Relaxed structures: Hg0.125Cd0.875Te/Hg0.3125Mg0.6875Te on Zn0.1875Cd0.8125Te(001)

Each layer is strained to the substrate's lattice, and an alloy is one quasirandom cell.

Bulk Hg0.125Cd0.875Te, strained in its (001) plane (Hg0.125Cd0.875Te), relaxed in r2SCAN+rVV10:
{"group": "C2", "cell": {"a": 12.89, "b": 12.89, "c": 13.279, "beta": 90.0}, "sites": [["Cd", "4c", 0.1249, 0.125, 0.1249], ["Cd", "4c", 0.1249, 0.3751, 0.3751], ["Cd", "4c", 0.1249, 0.6249, 0.6249], ["Cd", "4c", 0.1249, 0.3749, 0.875], ["Cd", "4c", 0.1251, 0.8749, 0.3751], ["Cd", "4c", 0.1251, 0.625, 0.1252], ["Cd", "4c", 0.1251, 0.1251, 0.625], ["Hg", "4c", 0.1251, 0.875, 0.8749], ["Te", "2a", 0, 0.25, 0], ["Te", "2a", 0, 0.7495, 0], ["Te", "2b", 0, 0.25, 0.5], ["Te", "2b", 0, 0.75, 0.5], ["Te", "4c", 0, 0.5, 0.75], ["Te", "4c", 0.0003, 0.0003, 0.2503], ["Te", "4c", 0.2496, 0.2496, 0.2504], ["Te", "4c", 0.2497, 0.5003, 0.9997], ["Te", "4c", 0.25, 0.25, 0.75], ["Te", "4c", 0.25, 0, 0.5]]}

Bulk Hg0.3125Mg0.6875Te, strained in its (001) plane (5 Hg, 11 Mg and 16 Te atoms), relaxed in r2SCAN+rVV10:
32
Lattice="9.1146 0 0 0 9.1146 0 0 0 13.0313" pbc="T T T"
Hg 0 4.561 0.832
Mg 4.554 4.558 0.814
Hg 4.556 9.102 0.796
Hg 9.111 9.113 0.815
Te 2.28 0 2.482
Te 2.317 4.557 2.469
Te 6.801 4.599 2.462
Te 6.832 9.084 2.48
Mg 2.278 2.282 4.071
Hg 6.83 2.287 4.096
Mg 2.279 6.834 4.074
Mg 6.837 6.834 4.125
Te 0.04 2.28 5.733
Te 4.509 2.278 5.741
Te 0.011 6.837 5.707
Te 4.547 6.837 5.709
Mg 4.559 4.56 7.331
Mg 9.112 4.56 7.329
Mg 4.559 9.111 7.331
Mg 9.113 9.113 7.33
Te 2.277 4.6 8.928
Te 6.836 4.563 8.944
Te 2.279 9.077 8.934
Te 6.837 9.107 8.946
Mg 6.834 2.278 10.536
Hg 2.288 2.282 10.578
Mg 2.28 6.837 10.589
Mg 6.832 6.837 10.571
Te 4.604 2.306 12.208
Te 9.083 2.282 12.191
Te 4.559 6.79 12.181
Te 9.111 6.834 12.167

A superlattice of the two layers (20 Cd, 13 Hg, 15 Mg and 48 Te atoms), relaxed in r2SCAN:
96
Lattice="9.1146 0 0 0 9.1146 0 0 0 39.4655" pbc="T T T"
Cd 0.001 4.563 0.83
Cd 4.55 4.565 0.829
Hg 0.003 9.112 0.818
Cd 4.553 9.109 0.823
Te 2.275 4.562 2.497
Te 6.834 4.566 2.48
Te 2.283 9.11 2.497
Te 6.833 9.108 2.481
Cd 2.276 2.28 4.145
Hg 6.835 2.279 4.145
Cd 2.276 6.835 4.158
Cd 6.837 6.836 4.152
Te 0.004 2.279 5.815
Te 4.55 2.279 5.814
Te 4.559 6.837 5.813
Te 9.111 6.836 5.815
Cd 4.558 0 7.474
Cd 9.112 0 7.474
Cd 4.559 4.558 7.473
Cd 9.113 4.558 7.474
Te 2.278 0.001 9.134
Te 6.835 0 9.135
Te 2.278 4.557 9.134
Te 6.836 4.557 9.136
Cd 2.28 2.278 10.795
Cd 6.835 2.277 10.796
Cd 2.28 6.837 10.795
Cd 6.835 6.837 10.795
Te 0 2.283 12.454
Te 4.558 2.278 12.456
Te 0 6.83 12.454
Te 4.558 6.837 12.457
Hg 0 -0.001 14.124
Cd 4.557 0.002 14.117
Cd 0.002 4.555 14.121
Cd 4.557 4.556 14.116
Te 2.288 0 15.788
Te 2.28 4.553 15.778
Te 6.835 4.564 15.775
Te 6.828 9.111 15.788
Cd 2.286 2.279 17.444
Cd 2.288 6.832 17.438
Cd 6.833 6.833 17.448
Hg 6.83 2.282 17.45
Te 0.006 2.28 19.103
Te 4.549 2.305 19.126
Te 0.007 6.837 19.09
Te 4.557 6.791 19.113
Hg 4.552 9.102 20.748
Hg 0.003 -0.001 20.762
Hg 0.006 4.56 20.772
Mg 4.553 4.551 20.759
Te 2.324 4.559 22.417
Te 6.801 4.597 22.393
Te 2.28 9.113 22.447
Te 6.833 9.084 22.421
Mg 2.276 2.289 24.013
Hg 6.83 2.288 24.035
Mg 2.281 6.827 24.024
Mg 6.841 6.828 24.05
Te 0.007 6.837 25.634
Te 4.558 6.837 25.636
Te 0.041 2.284 25.671
Te 4.507 2.282 25.679
Mg 9.111 9.109 27.25
Mg 4.566 4.57 27.253
Mg 9.108 4.569 27.252
Mg 4.567 9.106 27.251
Te 2.28 4.612 28.834
Te 2.283 9.075 28.839
Te 6.837 4.563 28.862
Te 6.838 9.107 28.862
Mg 6.829 2.276 30.447
Hg 2.289 2.286 30.475
Mg 2.29 6.843 30.494
Mg 6.829 6.837 30.476
Te 4.602 2.308 32.112
Te 9.082 2.281 32.088
Te 0 6.837 32.056
Te 4.561 6.788 32.083
Mg 4.545 4.559 33.741
Hg 4.557 9.1 33.729
Hg 9.114 9.109 33.743
Hg 9.11 4.565 33.753
Te 2.313 4.56 35.394
Te 6.793 4.604 35.379
Te 2.28 9.109 35.418
Te 6.834 9.075 35.41
Mg 2.274 2.285 36.982
Hg 6.825 2.289 37.01
Mg 2.281 6.827 37.001
Mg 6.835 6.827 37.045
Te 0.032 2.29 38.626
Te 4.506 2.281 38.641
Te 0.011 6.824 38.604
Te 4.548 6.835 38.613
